Relaxed structures from a DFT study of O at the coincidence interface of Ru(0001) with Si-terminated 3C-SiC(111)

They can include metastable forms and reference structures, such as a clean host or a free molecule. Learned potentials proposed many of the starting structures, and made any amorphous part.

A periodic cell (C36ORu84Si36), relaxed in r2SCAN with the first 30 atoms held:
157
Lattice="8.1126 4.6838 0 -8.1126 4.6838 0 0 0 25.0647" pbc="T T T"
Si 0.049 0.054 21.236
Si -2.673 1.611 21.236
Si 2.736 1.611 21.236
Si -5.365 3.158 21.236
Si 0.044 3.159 21.236
Si 5.453 3.158 21.236
Si -2.655 4.737 21.236
Si 2.754 4.737 21.236
Si 0.032 6.295 21.236
C 0.943 1.608 21.711
C -1.761 6.291 21.711
C 3.647 6.291 21.711
C -1.761 3.169 21.886
C 3.648 3.169 21.886
C -4.466 4.73 21.921
C 0.943 4.73 21.921
C 6.351 4.73 21.921
C 0.943 7.853 21.886
Ru -1.768 1.61 23.75
Ru 0.943 1.608 23.803
Ru -5.817 3.943 23.75
Ru -0.408 3.943 23.75
Ru 5 3.943 23.75
Ru -3.108 3.953 23.75
Ru 2.301 3.953 23.75
Ru -4.472 6.295 23.75
Ru -1.761 6.291 23.803
Ru 0.937 6.294 23.75
Ru 3.647 6.291 23.803
Ru -0.404 8.637 23.75
Ru -3.09 2.389 0.764
Ru -0.406 2.386 0.767
Ru 2.318 2.389 0.763
Ru -7.153 4.713 0.766
Ru -4.451 4.726 0.771
Ru -1.745 4.713 0.768
Ru 0.958 4.725 0.771
Ru 3.663 4.713 0.767
Ru 6.366 4.725 0.771
Ru -3.11 7.069 0.765
Ru -0.386 7.073 0.765
Ru 2.298 7.07 0.766
Ru -1.732 1.594 2.891
Ru 0.975 1.593 2.905
Ru -5.786 3.935 2.89
Ru -3.084 3.938 2.89
Ru -0.378 3.935 2.892
Ru 2.325 3.937 2.888
Ru 5.03 3.936 2.89
Ru -4.436 6.277 2.895
Ru -1.73 6.277 2.905
Ru 0.972 6.277 2.891
Ru 3.678 6.277 2.906
Ru -0.379 8.622 2.889
Ru -3.063 2.367 5.029
Ru -0.363 2.367 5.028
Ru 2.347 2.367 5.027
Ru -7.122 4.704 5.034
Ru -4.416 4.708 5.045
Ru -1.715 4.703 5.032
Ru 0.992 4.708 5.043
Ru 3.693 4.704 5.035
Ru 6.4 4.707 5.043
Ru -3.071 7.053 5.03
Ru -0.358 7.051 5.03
Ru 2.34 7.053 5.03
Ru -1.694 1.579 7.171
Ru 1.013 1.577 7.173
Ru -5.751 3.923 7.174
Ru -3.05 3.912 7.178
Ru -0.346 3.923 7.17
Ru 2.367 3.906 7.173
Ru 5.059 3.921 7.175
Ru -4.394 6.261 7.183
Ru -1.703 6.265 7.171
Ru 1.019 6.266 7.171
Ru 3.71 6.26 7.177
Ru -0.339 8.598 7.173
Ru -3.038 2.327 9.3
Ru -0.319 2.345 9.277
Ru 2.368 2.33 9.29
Ru -7.085 4.703 9.293
Ru -4.388 4.699 9.311
Ru -1.678 4.706 9.282
Ru 1.037 4.694 9.272
Ru 3.722 4.698 9.301
Ru 6.436 4.689 9.277
Ru -3.038 7.035 9.294
Ru -0.33 7.019 9.273
Ru 2.382 7.039 9.291
Ru -1.701 1.527 11.344
Ru -2.941 3.866 11.323
Ru -0.277 3.872 11.31
Ru -0.301 8.619 11.347
Ru -5.721 3.866 11.354
Ru 2.384 3.933 11.354
Ru 5.111 3.883 11.353
Ru 0.986 6.244 11.351
Ru -1.645 6.272 11.397
Ru 1.031 1.549 11.459
Ru -4.346 6.216 11.462
Ru 3.722 6.226 11.465
O -2.567 3.795 13.403
Si -3.16 5.318 13.507
Si 0.033 3.211 13.625
Si 5.485 6.132 13.647
Si 0.016 6.308 13.646
Si 2.657 1.705 13.679
Si -5.439 3.271 13.69
Si 5.368 3.29 13.687
Si 2.649 4.743 13.659
Si 8.079 4.69 13.668
C 0.858 1.633 14.243
C 3.624 6.329 14.206
C -1.735 2.992 14.278
C -1.847 6.391 14.265
C 3.575 3.235 14.379
C 6.333 4.695 14.421
C 0.877 4.758 14.365
C -4.677 4.86 14.444
C 0.893 7.857 14.368
Si 0.895 1.626 16.186
Si -1.821 3.194 16.189
Si 3.598 3.204 16.239
Si 0.897 4.75 16.224
Si -1.813 6.32 16.191
Si 3.614 6.313 16.164
Si 0.899 7.867 16.235
Si 6.316 4.738 16.259
Si -4.537 4.779 16.261
C -0.897 1.639 16.818
C -3.617 3.193 16.806
C 1.792 3.178 16.834
C -0.917 4.757 16.81
C 4.505 4.767 16.838
C -3.598 6.326 16.846
C 1.824 6.306 16.824
C -6.337 4.759 16.857
C -0.9 7.854 16.854
Si -0.879 1.628 18.717
Si -3.593 3.178 18.711
Si 1.813 3.173 18.723
Si -6.307 4.749 18.734
Si -0.893 4.747 18.712
Si 4.519 4.753 18.726
Si -3.581 6.31 18.729
Si 1.833 6.301 18.717
Si -0.886 7.854 18.732
C 0.001 0.046 19.342
C -2.668 1.622 19.333
C 2.74 1.616 19.34
C -5.395 3.196 19.334
C 0.011 3.198 19.336
C 5.422 3.2 19.343
C -2.696 4.728 19.334
C 2.713 4.725 19.338
C 0.041 6.295 19.333

A slab (C36ORu84Si36, net moment 6.7 μB), relaxed in r2SCAN with the first 30 atoms held:
157
Lattice="8.1126 4.6838 0 -8.1126 4.6838 0 0 0 35.72" pbc="T T F"
Si 0.049 0.054 14.022
Si -2.673 1.611 14.022
Si 2.736 1.611 14.022
Si -5.365 3.158 14.022
Si 0.044 3.159 14.022
Si 5.453 3.158 14.022
Si -2.655 4.737 14.022
Si 2.754 4.737 14.022
Si 0.032 6.295 14.022
C 0.943 1.608 14.496
C -1.761 6.291 14.496
C 3.647 6.291 14.496
C -1.761 3.169 14.671
C 3.648 3.169 14.671
C -4.466 4.73 14.707
C 0.943 4.73 14.707
C 6.351 4.73 14.707
C 0.943 7.853 14.671
Ru -1.768 1.61 16.535
Ru -5.817 3.943 16.535
Ru -0.408 3.943 16.535
Ru 5 3.943 16.535
Ru -3.108 3.953 16.535
Ru 2.301 3.953 16.535
Ru -4.472 6.295 16.535
Ru 0.937 6.294 16.535
Ru -0.404 8.637 16.535
Ru 0.943 1.608 16.589
Ru -1.761 6.291 16.589
Ru 3.647 6.291 16.589
O 1.532 3.712 5.31
Si -2.651 1.59 6.413
Si 0.039 0.071 6.501
Si -5.384 3.154 6.461
Si 5.429 3.185 6.5
Si 0.3 3.28 6.5
Si 2.52 4.562 6.5
Si -2.641 4.736 6.461
Si -5.342 6.249 6.482
Si 0.032 6.31 6.592
C -1.655 3.175 6.932
C 3.589 6.203 6.928
C 0.971 1.618 7.086
C 3.623 3.15 7.091
C -4.439 4.686 7.076
C 6.347 4.738 7.085
C -1.785 6.308 7.096
C 0.941 7.882 7.102
C 0.888 4.825 7.34
Si -1.723 3.168 8.928
Si 3.629 6.258 8.923
Si 0.954 1.612 8.992
Si 3.638 3.162 8.998
Si -4.457 4.716 8.975
Si 6.349 4.734 8.987
Si -1.773 6.294 9.003
Si 0.947 7.864 9.009
Si 0.923 4.765 9.139
C -3.549 3.137 9.53
C -0.849 1.61 9.587
C 1.841 3.168 9.637
C -6.259 4.739 9.604
C -0.894 4.734 9.642
C 4.541 4.728 9.587
C -3.571 6.285 9.603
C 1.864 6.319 9.642
C -0.863 7.853 9.604
Si -0.856 1.611 11.495
Si -3.558 3.153 11.474
Si 1.845 3.162 11.524
Si -6.264 4.736 11.505
Si -0.881 4.73 11.524
Si 4.544 4.734 11.496
Si -3.565 6.288 11.505
Si 1.861 6.307 11.524
Si -0.862 7.851 11.505
C 0.034 0.036 12.108
C -2.646 1.602 12.104
C 2.762 1.604 12.122
C -5.36 3.191 12.113
C 0.032 3.183 12.118
C 5.442 3.182 12.108
C -2.685 4.71 12.113
C 2.738 4.72 12.118
C 0.057 6.29 12.115
Ru -3.104 2.396 18.617
Ru -0.419 2.393 18.618
Ru 2.305 2.396 18.617
Ru -7.167 4.719 18.618
Ru -4.465 4.731 18.62
Ru -1.758 4.719 18.618
Ru 0.944 4.731 18.62
Ru 3.65 4.719 18.618
Ru 6.352 4.731 18.62
Ru -3.124 7.077 18.618
Ru -0.399 7.08 18.617
Ru 2.285 7.077 18.618
Ru -1.76 1.608 20.745
Ru -5.818 3.95 20.746
Ru -3.113 3.95 20.745
Ru -0.41 3.95 20.746
Ru 2.295 3.95 20.745
Ru 4.999 3.95 20.746
Ru -4.464 6.292 20.745
Ru 0.944 6.292 20.745
Ru -0.409 8.633 20.745
Ru 0.943 1.608 20.759
Ru -1.761 6.292 20.759
Ru 3.647 6.292 20.759
Ru -3.11 2.39 22.89
Ru -0.412 2.39 22.89
Ru 2.298 2.39 22.89
Ru -7.17 4.727 22.89
Ru -4.466 4.73 22.895
Ru -1.762 4.727 22.89
Ru 0.943 4.73 22.895
Ru 3.647 4.727 22.89
Ru 6.351 4.73 22.895
Ru -3.116 7.074 22.89
Ru -0.406 7.074 22.89
Ru 2.292 7.074 22.89
Ru -1.761 1.609 25.027
Ru 0.943 1.608 25.026
Ru -5.817 3.95 25.027
Ru -3.112 3.95 25.027
Ru -0.409 3.95 25.027
Ru 2.297 3.95 25.027
Ru 4.999 3.95 25.027
Ru -4.465 6.293 25.027
Ru -1.761 6.292 25.026
Ru 0.944 6.293 25.027
Ru 3.648 6.292 25.026
Ru -0.407 8.634 25.027
Ru -3.111 2.39 27.163
Ru -0.406 2.39 27.163
Ru 2.297 2.39 27.163
Ru -7.167 4.732 27.163
Ru -4.462 4.732 27.165
Ru -1.759 4.732 27.163
Ru 0.946 4.732 27.165
Ru 3.65 4.732 27.163
Ru 6.355 4.732 27.165
Ru -3.11 7.074 27.163
Ru -0.407 7.074 27.163
Ru 2.298 7.074 27.163
Ru -1.758 1.61 29.209
Ru 0.946 1.609 29.211
Ru -5.815 3.951 29.209
Ru -3.11 3.95 29.209
Ru -0.407 3.951 29.209
Ru 2.299 3.951 29.209
Ru 5.002 3.951 29.209
Ru -4.462 6.294 29.209
Ru -1.758 6.293 29.211
Ru 0.946 6.294 29.209
Ru 3.65 6.293 29.211
Ru -0.405 8.634 29.209

A slab (C36ORu84Si36, net moment 6.6 μB), relaxed in r2SCAN with the first 30 atoms held:
157
Lattice="8.1126 4.6838 0 -8.1126 4.6838 0 0 0 35.72" pbc="T T F"
Si 0.049 0.054 14.022
Si -2.673 1.611 14.022
Si 2.736 1.611 14.022
Si -5.365 3.158 14.022
Si 0.044 3.159 14.022
Si 5.453 3.158 14.022
Si -2.655 4.737 14.022
Si 2.754 4.737 14.022
Si 0.032 6.295 14.022
C 0.943 1.608 14.496
C -1.761 6.291 14.496
C 3.647 6.291 14.496
C -1.761 3.169 14.671
C 3.648 3.169 14.671
C -4.466 4.73 14.707
C 0.943 4.73 14.707
C 6.351 4.73 14.707
C 0.943 7.853 14.671
Ru -1.768 1.61 16.535
Ru -5.817 3.943 16.535
Ru -0.408 3.943 16.535
Ru 5 3.943 16.535
Ru -3.108 3.953 16.535
Ru 2.301 3.953 16.535
Ru -4.472 6.295 16.535
Ru 0.937 6.294 16.535
Ru -0.404 8.637 16.535
Ru 0.943 1.608 16.589
Ru -1.761 6.291 16.589
Ru 3.647 6.291 16.589
O 8.059 4.687 4.797
Si 0.043 0.031 6.341
Si -2.663 1.603 6.499
Si 2.717 1.586 6.485
Si 0.052 3.15 6.501
Si -5.389 3.17 6.497
Si -2.675 4.712 6.477
Si 2.735 4.748 6.485
Si 0.074 6.311 6.486
Si 5.466 3.187 6.796
C 3.653 3.165 7.047
C -1.758 6.294 7.043
C 0.933 1.589 7.086
C -1.758 3.166 7.081
C -4.468 4.728 7.084
C 0.941 4.727 7.09
C 6.355 4.737 7.106
C 3.645 6.295 7.084
C 0.937 7.864 7.102
Si 0.944 1.6 8.972
Si -1.763 3.166 8.989
Si 3.644 3.17 9.012
Si -4.471 4.726 8.991
Si 0.947 4.733 8.992
Si 6.353 4.739 9.02
Si -1.755 6.291 9.006
Si 3.643 6.293 8.989
Si 0.947 7.854 8.986
C -0.853 1.613 9.604
C -3.565 3.165 9.6
C 1.843 3.163 9.596
C -6.269 4.733 9.605
C -0.861 4.732 9.595
C 4.543 4.735 9.611
C -3.559 6.29 9.599
C 1.847 6.292 9.607
C -0.86 7.849 9.609
Si -0.856 1.608 11.506
Si -3.566 3.165 11.504
Si 1.845 3.165 11.503
Si -6.27 4.732 11.503
Si -0.862 4.734 11.505
Si 4.543 4.734 11.512
Si -3.561 6.291 11.508
Si 1.848 6.291 11.505
Si -0.86 7.849 11.509
C 0.032 0.035 12.111
C -2.647 1.606 12.112
C 2.762 1.605 12.111
C -5.372 3.183 12.112
C 0.037 3.184 12.107
C 5.444 3.183 12.112
C -2.672 4.717 12.109
C 2.734 4.717 12.114
C 0.057 6.288 12.112
Ru -3.104 2.396 18.617
Ru -0.42 2.393 18.617
Ru 2.305 2.396 18.617
Ru -7.167 4.719 18.618
Ru -4.465 4.731 18.619
Ru -1.759 4.718 18.618
Ru 0.943 4.731 18.619
Ru 3.65 4.718 18.618
Ru 6.352 4.731 18.619
Ru -3.124 7.077 18.617
Ru -0.399 7.08 18.617
Ru 2.285 7.077 18.617
Ru -1.76 1.608 20.745
Ru -5.818 3.949 20.746
Ru -3.113 3.949 20.745
Ru -0.41 3.949 20.746
Ru 2.295 3.949 20.745
Ru 4.998 3.949 20.746
Ru -4.465 6.292 20.745
Ru 0.944 6.292 20.745
Ru -0.409 8.633 20.745
Ru 0.942 1.607 20.758
Ru -1.762 6.291 20.758
Ru 3.647 6.291 20.759
Ru -3.111 2.389 22.89
Ru -0.413 2.39 22.89
Ru 2.297 2.389 22.89
Ru -7.171 4.727 22.89
Ru -4.466 4.73 22.895
Ru -1.762 4.726 22.89
Ru 0.942 4.73 22.895
Ru 3.646 4.726 22.89
Ru 6.351 4.73 22.895
Ru -3.117 7.074 22.89
Ru -0.407 7.073 22.89
Ru 2.291 7.074 22.89
Ru -1.761 1.609 25.027
Ru 0.943 1.607 25.026
Ru -5.818 3.949 25.027
Ru -3.112 3.949 25.027
Ru -0.41 3.949 25.027
Ru 2.296 3.949 25.027
Ru 4.999 3.949 25.027
Ru -4.466 6.292 25.027
Ru -1.762 6.291 25.026
Ru 0.943 6.292 25.027
Ru 3.647 6.291 25.026
Ru -0.408 8.633 25.027
Ru -3.112 2.389 27.163
Ru -0.407 2.39 27.163
Ru 2.297 2.389 27.163
Ru -7.168 4.731 27.163
Ru -4.463 4.732 27.165
Ru -1.76 4.731 27.163
Ru 0.945 4.731 27.165
Ru 3.649 4.731 27.163
Ru 6.354 4.731 27.165
Ru -3.111 7.074 27.163
Ru -0.408 7.073 27.163
Ru 2.297 7.074 27.163
Ru -1.759 1.61 29.209
Ru 0.945 1.609 29.211
Ru -3.11 3.95 29.209
Ru 2.298 3.95 29.209
Ru -5.816 3.951 29.209
Ru -0.408 3.951 29.209
Ru 5.001 3.951 29.209
Ru -4.463 6.294 29.209
Ru -1.759 6.293 29.211
Ru 0.946 6.294 29.209
Ru 3.649 6.293 29.211
Ru -0.406 8.634 29.209

A slab (C36ORu84Si36, net moment 8.7 μB), relaxed in r2SCAN with the first 30 atoms held:
157
Lattice="8.1126 4.6838 0 -8.1126 4.6838 0 0 0 35.72" pbc="T T F"
Si 0.049 0.054 14.022
Si -2.673 1.611 14.022
Si 2.736 1.611 14.022
Si -5.365 3.158 14.022
Si 0.044 3.159 14.022
Si 5.453 3.158 14.022
Si -2.655 4.737 14.022
Si 2.754 4.737 14.022
Si 0.032 6.295 14.022
C 0.943 1.608 14.496
C -1.761 6.291 14.496
C 3.647 6.291 14.496
C -1.761 3.169 14.671
C 3.648 3.169 14.671
C -4.466 4.73 14.707
C 0.943 4.73 14.707
C 6.351 4.73 14.707
C 0.943 7.853 14.671
Ru -1.768 1.61 16.535
Ru -5.817 3.943 16.535
Ru -0.408 3.943 16.535
Ru 5 3.943 16.535
Ru -3.108 3.953 16.535
Ru 2.301 3.953 16.535
Ru -4.472 6.295 16.535
Ru 0.937 6.294 16.535
Ru -0.404 8.637 16.535
Ru 0.943 1.608 16.589
Ru -1.761 6.291 16.589
Ru 3.647 6.291 16.589
Si 0.041 0.045 6.496
Si -2.661 1.607 6.496
Si 2.747 1.607 6.496
Si -5.367 3.17 6.496
Si 0.042 3.17 6.496
Si 5.45 3.17 6.496
Si -2.663 4.729 6.496
Si 2.745 4.729 6.496
Si 0.043 6.291 6.496
C 0.943 1.608 7.087
C -1.761 3.169 7.092
C 3.647 3.169 7.092
C -4.465 4.73 7.093
C 0.943 4.73 7.093
C 6.352 4.73 7.093
C -1.761 6.291 7.087
C 3.647 6.291 7.087
C 0.943 7.853 7.092
Si 0.943 1.608 8.992
Si -1.761 3.169 8.998
Si 3.647 3.169 8.998
Si -4.465 4.73 8.999
Si 0.943 4.73 8.999
Si 6.352 4.73 8.999
Si -1.761 6.292 8.992
Si 3.647 6.291 8.992
Si 0.943 7.853 8.998
C -0.856 1.608 9.606
C -3.565 3.165 9.605
C 1.843 3.165 9.605
C -6.27 4.733 9.606
C -0.862 4.733 9.606
C 4.546 4.733 9.606
C -3.56 6.292 9.606
C 1.849 6.292 9.606
C -0.861 7.849 9.605
Si -0.856 1.608 11.506
Si -3.565 3.166 11.506
Si 1.843 3.166 11.506
Si -6.27 4.733 11.506
Si -0.862 4.733 11.506
Si 4.547 4.733 11.506
Si -3.56 6.292 11.506
Si 1.848 6.292 11.506
Si -0.861 7.85 11.506
C 0.032 0.034 12.114
C -2.647 1.605 12.114
C 2.762 1.606 12.114
C -5.372 3.184 12.114
C 0.036 3.183 12.114
C 5.444 3.183 12.114
C -2.672 4.718 12.114
C 2.736 4.718 12.114
C 0.058 6.289 12.114
Ru -3.106 2.395 18.617
Ru -0.42 2.392 18.618
Ru 2.304 2.395 18.618
Ru -7.168 4.719 18.611
Ru -4.467 4.729 18.621
Ru -1.759 4.718 18.617
Ru 0.942 4.728 18.621
Ru 3.649 4.718 18.617
Ru 6.351 4.729 18.621
Ru -3.123 7.076 18.618
Ru -0.401 7.08 18.617
Ru 2.284 7.077 18.618
Ru -1.764 1.607 20.741
Ru -3.116 3.947 20.746
Ru -0.411 3.947 20.747
Ru 2.292 3.947 20.746
Ru 4.998 3.947 20.747
Ru -4.466 6.29 20.741
Ru 0.942 6.289 20.741
Ru 0.941 1.607 20.766
Ru -5.821 3.948 20.753
Ru -1.764 6.292 20.76
Ru 3.645 6.292 20.76
Ru -0.411 8.633 20.751
Ru -3.115 2.388 22.888
Ru -0.417 2.389 22.895
Ru 2.295 2.389 22.894
Ru -7.174 4.725 22.877
Ru -4.468 4.727 22.899
Ru -1.766 4.724 22.887
Ru 0.939 4.726 22.894
Ru 3.642 4.724 22.887
Ru 6.345 4.727 22.899
Ru -3.119 7.072 22.889
Ru -0.412 7.07 22.894
Ru 2.289 7.07 22.895
Ru -1.767 1.605 25.016
Ru 0.938 1.603 25.024
Ru -5.823 3.946 25.025
Ru -0.416 3.942 25.031
Ru 2.293 3.942 25.031
Ru 4.997 3.95 25.03
Ru -3.12 3.95 25.03
Ru -4.47 6.289 25.016
Ru -1.762 6.289 25.029
Ru 0.937 6.288 25.015
Ru 3.638 6.289 25.029
Ru -0.414 8.63 25.024
Ru -7.173 4.727 27.114
Ru -3.125 2.389 27.155
Ru -0.4 2.384 27.177
Ru 2.279 2.384 27.177
Ru -4.477 4.718 27.18
Ru -1.766 4.727 27.162
Ru 0.939 4.72 27.158
Ru 3.643 4.727 27.162
Ru 6.356 4.718 27.18
Ru -3.109 7.074 27.154
Ru -0.418 7.081 27.177
Ru 2.296 7.082 27.177
Ru -1.821 1.638 29.193
Ru -3.148 3.93 29.215
Ru -0.384 3.928 29.215
Ru 2.261 3.927 29.215
Ru 5.024 3.93 29.214
Ru 0.94 6.225 29.192
Ru -4.413 6.322 29.193
Ru -1.766 6.323 29.216
Ru 3.641 6.323 29.218
Ru 0.939 1.7 29.28
Ru -5.74 3.9 29.277
Ru -0.499 8.582 29.279
O -7.175 4.725 30.373

A slab (C36Ru84Si36, net moment 6.8 μB), relaxed in r2SCAN with the first 30 atoms held:
156
Lattice="8.1126 4.6838 0 -8.1126 4.6838 0 0 0 35.72" pbc="T T F"
Si 0.049 0.054 14.022
Si -2.673 1.611 14.022
Si 2.736 1.611 14.022
Si -5.365 3.158 14.022
Si 0.044 3.159 14.022
Si 5.453 3.158 14.022
Si -2.655 4.737 14.022
Si 2.754 4.737 14.022
Si 0.032 6.295 14.022
C 0.943 1.608 14.496
C -1.761 6.291 14.496
C 3.647 6.291 14.496
C -1.761 3.169 14.671
C 3.648 3.169 14.671
C -4.466 4.73 14.707
C 0.943 4.73 14.707
C 6.351 4.73 14.707
C 0.943 7.853 14.671
Ru -1.768 1.61 16.535
Ru -5.817 3.943 16.535
Ru -0.408 3.943 16.535
Ru 5 3.943 16.535
Ru -3.108 3.953 16.535
Ru 2.301 3.953 16.535
Ru -4.472 6.295 16.535
Ru 0.937 6.294 16.535
Ru -0.404 8.637 16.535
Ru 0.943 1.608 16.589
Ru -1.761 6.291 16.589
Ru 3.647 6.291 16.589
Si 0.04 0.046 6.497
Si -2.661 1.611 6.498
Si 2.748 1.606 6.498
Si -5.366 3.173 6.498
Si 0.038 3.171 6.498
Si 5.45 3.169 6.497
Si -2.664 4.73 6.499
Si 2.744 4.73 6.499
Si 0.04 6.292 6.497
C 0.942 1.609 7.086
C -1.762 3.17 7.095
C 3.647 3.169 7.09
C -4.465 4.731 7.096
C 0.942 4.731 7.091
C 6.351 4.731 7.093
C -1.762 6.292 7.089
C 3.647 6.292 7.085
C 0.942 7.854 7.092
Si 0.942 1.608 8.991
Si -1.762 3.17 9
Si 3.647 3.17 8.996
Si -4.466 4.731 9.001
Si 0.943 4.731 8.996
Si 6.351 4.731 8.999
Si -1.762 6.292 8.993
Si 3.646 6.292 8.989
Si 0.943 7.853 8.998
C -0.856 1.609 9.606
C -3.566 3.165 9.607
C 1.842 3.166 9.605
C -6.271 4.734 9.606
C -0.863 4.734 9.607
C 4.546 4.734 9.605
C -3.561 6.293 9.607
C 1.848 6.293 9.605
C -0.862 7.85 9.605
Si -0.856 1.608 11.506
Si -3.566 3.166 11.506
Si 1.843 3.166 11.505
Si -6.271 4.733 11.506
Si -0.862 4.734 11.506
Si 4.546 4.733 11.505
Si -3.56 6.292 11.506
Si 1.848 6.292 11.505
Si -0.861 7.85 11.506
C 0.032 0.034 12.114
C -2.647 1.606 12.114
C 2.761 1.606 12.114
C -5.373 3.184 12.114
C 0.036 3.184 12.114
C 5.444 3.184 12.114
C -2.673 4.718 12.115
C 2.736 4.718 12.114
C 0.057 6.29 12.114
Ru -3.104 2.396 18.617
Ru -0.42 2.393 18.618
Ru 2.305 2.396 18.617
Ru -7.167 4.719 18.618
Ru -4.465 4.731 18.62
Ru -1.759 4.718 18.618
Ru 0.943 4.731 18.62
Ru 3.65 4.719 18.618
Ru 6.352 4.731 18.62
Ru -3.124 7.077 18.618
Ru -0.4 7.08 18.617
Ru 2.285 7.077 18.618
Ru -1.76 1.608 20.745
Ru -5.818 3.949 20.746
Ru -3.113 3.949 20.745
Ru -0.41 3.949 20.746
Ru 2.295 3.949 20.745
Ru 4.998 3.949 20.746
Ru -4.465 6.292 20.745
Ru 0.944 6.292 20.745
Ru -0.409 8.633 20.745
Ru 0.942 1.607 20.759
Ru -1.762 6.291 20.759
Ru 3.647 6.291 20.759
Ru -3.111 2.39 22.89
Ru -0.413 2.39 22.89
Ru 2.298 2.389 22.89
Ru -7.171 4.727 22.89
Ru -4.466 4.73 22.896
Ru -1.762 4.727 22.89
Ru 0.942 4.73 22.896
Ru 3.646 4.727 22.89
Ru 6.351 4.73 22.896
Ru -3.117 7.074 22.89
Ru -0.407 7.073 22.89
Ru 2.292 7.074 22.89
Ru -1.761 1.609 25.027
Ru 0.943 1.608 25.026
Ru -5.818 3.949 25.028
Ru -3.112 3.949 25.027
Ru -0.409 3.949 25.028
Ru 2.296 3.949 25.027
Ru 4.999 3.949 25.028
Ru -4.465 6.293 25.027
Ru -1.761 6.291 25.026
Ru 0.943 6.293 25.027
Ru 3.647 6.291 25.026
Ru -0.408 8.633 25.027
Ru -3.112 2.389 27.163
Ru -0.407 2.39 27.163
Ru 2.297 2.389 27.163
Ru -7.168 4.732 27.163
Ru -4.463 4.732 27.166
Ru -1.759 4.731 27.163
Ru 0.945 4.732 27.166
Ru 3.649 4.731 27.163
Ru 6.354 4.732 27.166
Ru -3.111 7.074 27.163
Ru -0.407 7.073 27.163
Ru 2.297 7.074 27.163
Ru -1.759 1.61 29.209
Ru 0.945 1.609 29.212
Ru -3.111 3.95 29.209
Ru 2.298 3.95 29.209
Ru -5.816 3.951 29.209
Ru -0.407 3.951 29.209
Ru 5.001 3.951 29.209
Ru -4.463 6.294 29.209
Ru -1.759 6.293 29.211
Ru 0.946 6.294 29.209
Ru 3.649 6.293 29.212
Ru -0.406 8.634 29.209
